Relaxed point defects in BeCu2SnSe4 (I-42m)

Each is one defect in a periodic cell, named by the atoms that it adds and removes. Nearby atoms may have rearranged, and its site needn't be the most stable one. Unless it was free, the lattice is the bulk crystal's, which may come from another functional.

Sn in place of one Be atom (Be5Cu12Se24Sn7, charge +1, atomic moments summing to 0.7 μB), loosely relaxed in r2SCAN+rVV10:
48
Lattice="2.7506 -8.2519 -5.6107 2.7506 8.2519 -5.6107 8.2519 -2.7506 5.6107" pbc="T T T"
Cu 5.578 -2.842 -8.33
Cu 8.339 -0.044 -8.331
Cu 5.485 2.818 -8.345
Se 3.978 -4.005 -7.018
Se 7.044 -1.523 -7.032
Se 3.982 1.545 -7.037
Sn 5.599 -5.425 -5.611
Sn 13.699 -2.769 -5.58
Be 8.276 -2.727 -5.614
Sn 5.52 0.016 -5.617
Sn 10.927 0.098 -5.583
Be 8.243 2.755 -5.596
Sn 5.553 5.418 -5.587
Se 7.081 -3.921 -4.15
Se 4.02 -1.539 -4.221
Se 9.501 -1.514 -4.179
Se 7.03 1.531 -4.166
Se 3.975 3.951 -4.176
Se 4.195 -6.836 -3.953
Se 12.284 -4.252 -3.905
Cu 2.823 0.022 -2.92
Cu 10.963 2.663 -2.891
Cu 8.149 5.458 -2.914
Cu 8.264 -5.494 -2.823
Cu 5.515 -2.737 -2.814
Cu 8.258 -0.005 -2.816
Cu 5.495 2.734 -2.797
Cu 10.944 -2.704 -2.727
Se 9.527 -9.559 -1.671
Se 1.43 -1.428 -1.662
Se 6.726 -6.664 -1.425
Se 4.323 -4.26 -1.422
Se 9.74 -4.269 -1.405
Se 6.726 -1.213 -1.442
Se 4.254 1.219 -1.446
Se 9.772 1.221 -1.432
Se 6.708 4.293 -1.442
Be 11.011 -5.479 -0.026
Sn 8.225 -2.736 0.005
Be 5.479 -0.015 -0.041
Be 10.99 -0.009 -0.01
Sn 8.148 2.673 -0.043
Se 9.808 -6.748 1.406
Se 6.722 -4.278 1.445
Se 4.224 -1.216 1.381
Se 9.768 -1.214 1.432
Se 6.665 1.198 1.42
Cu 8.277 0.067 2.744

Cu in place of one Be atom (Be15Cu33Se64Sn16, charge -1), relaxed in r2SCAN+rVV10:
128
Lattice="11.0026 11.0026 0 -11.0026 11.0026 0 0 11.0026 11.2214" pbc="T T T"
Be 0.004 5.502 0
Be 5.502 5.511 0
Sn 2.758 8.248 0.012
Sn -2.753 13.757 0.008
Sn -8.256 13.748 0.07
Sn -2.751 19.258 0.062
Se -1.236 4.267 1.415
Se -4.269 6.728 1.436
Se 1.235 6.729 1.442
Se -6.74 9.765 1.411
Se -1.231 9.775 1.427
Se 4.276 9.782 1.431
Se -4.269 12.233 1.44
Se 1.234 12.235 1.437
Se 6.744 12.251 1.418
Se -6.708 15.298 1.435
Se -1.227 15.283 1.428
Se 4.273 15.278 1.429
Se -4.292 17.714 1.441
Se 1.245 17.747 1.418
Se -9.713 12.288 1.528
Se -1.285 20.718 1.513
Cu -0.006 2.774 2.821
Cu -0.007 8.239 2.801
Cu 5.498 8.244 2.801
Cu -2.751 10.988 2.812
Cu 2.754 10.993 2.816
Cu 8.233 11.01 2.817
Cu -0.005 13.745 2.8
Cu 5.497 13.738 2.791
Cu -5.494 13.753 2.803
Cu -8.238 16.497 2.817
Cu -2.747 16.499 2.807
Cu 2.745 16.495 2.795
Cu 8.253 16.483 2.798
Cu 0.019 19.229 2.821
Cu 5.485 19.237 2.785
Cu 2.783 21.988 2.829
Se -1.522 7.015 4.179
Se -3.995 9.478 4.169
Se 1.511 9.487 4.177
Se -7.003 12.53 4.189
Se -1.518 12.522 4.182
Se 3.987 12.524 4.186
Se -9.478 14.997 4.184
Se -3.979 14.994 4.178
Se 1.517 14.988 4.175
Se 7.015 14.982 4.168
Se -7.017 18.034 4.191
Se -1.515 18.023 4.181
Se 3.98 18.02 4.177
Se -3.983 20.488 4.172
Se 1.529 20.486 4.174
Se -1.518 23.532 4.176
Be -2.752 8.262 5.602
Be 2.75 8.267 5.615
Sn -5.499 11.006 5.615
Sn 0.002 11.006 5.631
Be -8.246 13.767 5.61
Be -2.75 13.768 5.608
Be 2.751 13.764 5.609
Be 8.252 13.763 5.606
Sn -10.995 16.505 5.617
Sn -5.497 16.508 5.618
Sn -0.007 16.504 5.612
Sn 5.501 16.499 5.61
Be -2.745 19.269 5.603
Be 2.755 19.264 5.611
Sn -5.501 21.99 5.614
Sn 0.002 22.006 5.6
Se -1.53 9.48 7.046
Se -3.991 12.534 7.031
Se 1.52 12.538 7.049
Se -7.02 14.987 7.046
Se -1.525 14.995 7.042
Se -9.482 18.025 7.039
Se -3.978 18.039 7.035
Se 1.526 18.021 7.039
Se 7.021 18.028 7.038
Se -1.511 20.485 7.048
Se 3.99 20.48 7.05
Se -3.984 23.529 7.035
Se 1.52 23.531 7.04
Se -1.524 25.989 7.044
Se 3.985 14.982 7.051
Se -7.021 20.487 7.052
Cu 2.768 11.013 8.403
Cu 0.003 13.776 8.41
Cu -2.758 16.501 8.408
Cu 2.746 16.485 8.417
Cu 8.244 16.496 8.412
Cu -5.503 19.243 8.418
Cu 0.01 19.239 8.421
Cu 5.511 19.242 8.43
Cu 10.982 19.223 8.397
Cu -2.759 21.992 8.403
Cu 2.748 21.993 8.406
Cu 8.22 21.985 8.389
Cu -5.503 24.739 8.425
Cu -0.005 24.747 8.416
Cu 5.501 24.752 8.422
Cu 2.744 27.495 8.41
Se -1.293 12.285 9.694
Se -9.718 20.715 9.702
Se -4.284 15.293 9.788
Se 1.246 15.264 9.811
Se -6.718 17.715 9.781
Se -1.231 17.735 9.785
Se 4.265 17.734 9.784
Se -4.273 20.778 9.791
Se 1.237 20.774 9.795
Se 6.743 20.765 9.808
Se -1.239 23.237 9.784
Se 4.268 23.237 9.782
Se -6.746 23.255 9.805
Se -4.271 26.275 9.789
Se 1.227 26.279 9.791
Se -1.255 28.749 9.798
Cu 0.003 11.011 11.219
Sn -2.736 13.747 11.167
Be -5.499 16.513 11.213
Sn -2.756 19.25 11.217
Sn -8.255 19.261 11.163
Be -5.514 22.019 11.22
Be 0.002 22.018 11.219
Be 5.516 22.02 11.218
Sn 2.756 24.761 11.218
Be -0.001 27.536 11.216
